Relaxed structures from a DFT study of these cases:
- the reaction Hf(C2H5)* + Cl* + C2H6(g) → Hf(C2H5)2* + HCl(g) at a top Hf atom (originally bonded to 4 O and 3 Cl) on chlorinated monoclinic HfO2(-111), with 9.2 Cl per nm²
- the reaction Hf(C2H5)2* + 2 Cl* → Hf vacancy + HfCl2(C2H5)2(g) at a top Hf atom (originally bonded to 4 O and 3 Cl) on chlorinated monoclinic HfO2(-111), with 9.2 Cl per nm²
- the reaction Hf* + 4 Cl* → Hf vacancy + HfCl4(g) at a top Hf atom (originally bonded to 4 O and 3 Cl) on chlorinated monoclinic HfO2(-111), with 9.2 Cl per nm²
- the reaction Hf* + 4 Cl* + 2 C2H6(g) → Hf vacancy + HfCl2(C2H5)2(g) + 2 HCl(g) at a top Hf atom (originally bonded to 4 O and 3 Cl) on chlorinated monoclinic HfO2(-111), with 9.2 Cl per nm²
- a top Hf atom (originally bonded to 4 O and 3 Cl) carrying 1 C2H5 (the surface has 1 Cl fewer) on chlorinated monoclinic HfO2(-111), with 9.2 Cl per nm²
- a top Hf atom (originally bonded to 4 O and 3 Cl) carrying 2 C2H5 (the surface has 2 Cl fewer) on chlorinated monoclinic HfO2(-111), with 9.2 Cl per nm²

They can include metastable forms and reference structures, such as a clean host or a free molecule. Learned potentials proposed many of the starting structures, and made any amorphous part.

A slab (4 C, 22 Cl, 10 H, 36 Hf and 60 O atoms), relaxed in r2SCAN+rVV10 with the first 42 atoms held:
132
Lattice="11.8704 0 0 -4.9449 11.0328 0 0 0 30" pbc="T T F"
Cl 4.511 2.11 6
Cl -1.092 5.788 6.001
Cl 5.171 9.465 6
Cl -0.351 2.509 6.469
Cl 5.913 6.187 6.468
Cl 0.31 9.863 6.469
Cl 7.944 3.608 6.684
Cl 2.34 7.286 6.684
Cl -3.265 10.963 6.684
Cl 7.888 0.628 6.99
Cl 2.283 4.305 6.99
Cl -3.322 7.982 6.99
O 10.39 0.469 8.192
Hf 9.594 2.335 8.177
O 4.785 4.146 8.191
Hf 3.989 6.012 8.177
O -0.821 7.824 8.192
Hf -1.616 9.69 8.177
Hf 3.752 2.41 8.281
Hf -1.853 6.087 8.281
Hf 4.413 9.765 8.281
O 4.139 0.48 8.472
O -1.466 4.158 8.473
O 4.799 7.835 8.473
Hf 6.124 0.074 8.667
Hf 0.519 3.752 8.666
Hf 6.784 7.429 8.666
O 1.78 2.051 8.759
O 8.045 5.729 8.76
O 2.44 9.406 8.759
Hf 0.452 0.42 8.874
Hf 6.717 4.098 8.874
Hf 1.112 7.775 8.874
O 5.896 2.092 9.122
O 0.29 5.77 9.121
O 6.556 9.447 9.121
O -0.585 2.196 9.509
O 5.681 5.873 9.509
O 0.076 9.551 9.509
O 8.383 2.891 9.671
O 2.777 6.569 9.671
O -2.828 10.246 9.671
O 3.769 2.925 10.366
O -1.877 6.592 10.42
O 4.449 10.28 10.378
O 6.623 0.202 10.733
O 0.997 3.858 10.728
O 7.289 7.544 10.758
O 0.233 0.275 10.995
O 6.496 3.985 10.967
O 0.876 7.644 10.997
Hf 5.46 2.009 11.232
Hf -0.188 5.708 11.268
Hf 6.12 9.367 11.266
O 4.846 7.757 11.4
O 4.205 0.406 11.469
O -1.417 4.088 11.503
Hf -0.28 2.294 11.628
Hf 5.969 5.976 11.572
Hf 8.512 3.496 11.71
Hf 2.91 7.192 11.721
Hf 0.394 9.656 11.654
Hf -2.675 10.816 11.696
O -1.545 9.036 11.832
Hf 8.389 0.087 11.932
O 9.663 1.697 11.85
Hf 2.781 3.763 11.921
O 4.061 5.363 11.864
Hf -2.798 7.43 12.038
O 1.775 1.824 12.286
O 2.452 9.204 12.255
O 7.938 5.52 12.399
O 7.222 1.984 12.476
O 1.571 5.566 12.468
O -3.951 9.262 12.565
O 4.508 2.836 12.82
O -1.098 6.544 12.927
O 5.158 10.16 12.863
O -0.165 2.76 13.64
O 0.503 10.102 13.645
O 8.87 3.581 13.834
O 3.017 7.239 13.759
O -2.287 10.981 13.801
O 7.999 0.061 13.997
O 2.53 3.738 14.037
Cl 5.799 6.781 13.989
O -3.2 7.34 14.218
Hf 1.526 1.681 14.41
O 0.268 0.095 14.518
Hf 1.904 5.699 14.539
Hf 2.243 9.036 14.476
Hf 7.648 1.995 14.63
O 6.454 3.88 14.612
Hf 7.838 5.366 14.57
Hf -3.41 9.391 14.694
Hf 4.543 3.178 14.764
Hf 5.125 10.62 14.809
O 0.095 5.059 15.043
Hf -1.074 6.915 14.996
O 0.91 7.469 15.031
O -1.439 8.935 14.977
O 5.725 1.478 15.05
O 9.713 1.518 15.129
Hf -1.317 3.476 15.148
Hf -0.621 10.907 15.164
O 3.317 1.728 15.421
O -2.279 5.265 15.52
O 3.858 9.268 15.512
Cl 3.702 5.144 16.271
Cl 6.57 9.037 16.283
Cl 0.461 2.475 16.638
Cl 1.105 9.994 16.702
Cl 8.224 2.923 16.924
Cl 7.084 6.028 16.938
Cl -2.551 10.567 16.901
Cl -1.409 7.252 17.527
H -0.644 4.438 18.214
Hf 8.819 5.652 18.803
H -3.823 8.617 18.9
H 10.07 2.278 19.01
C -1.301 4.393 19.093
C -1.327 2.988 19.69
H -0.815 5.095 19.804
H 6.854 7.701 19.829
H -0.321 2.615 19.907
C 7.837 8.182 19.882
Cl 7.259 4.396 20.016
C -2.935 7.204 20.324
H -1.963 7.704 20.365
H 9.973 2.964 20.619
H 7.733 9.024 20.574
H 8.724 6.804 21.319

A molecule (4 C, 2 Cl, 10 H and 1 Hf atoms), relaxed in r2SCAN+rVV10:
17
pbc="F F F"
Hf -0.712 1.374 0.149
Cl -1.726 2.37 -1.697
Cl -0.772 2.458 2.21
C 1.353 0.956 -0.371
C 1.46 -0.014 -1.557
H 1.855 0.546 0.516
H 1.867 1.9 -0.598
H 0.984 0.39 -2.453
H 0.985 -0.974 -1.341
H 2.501 -0.228 -1.817
C -1.535 -0.616 0.425
C -0.687 -1.467 1.381
H -1.624 -1.102 -0.556
H -2.561 -0.518 0.805
H 0.321 -1.631 0.992
H -1.127 -2.453 1.551
H -0.583 -0.992 2.36
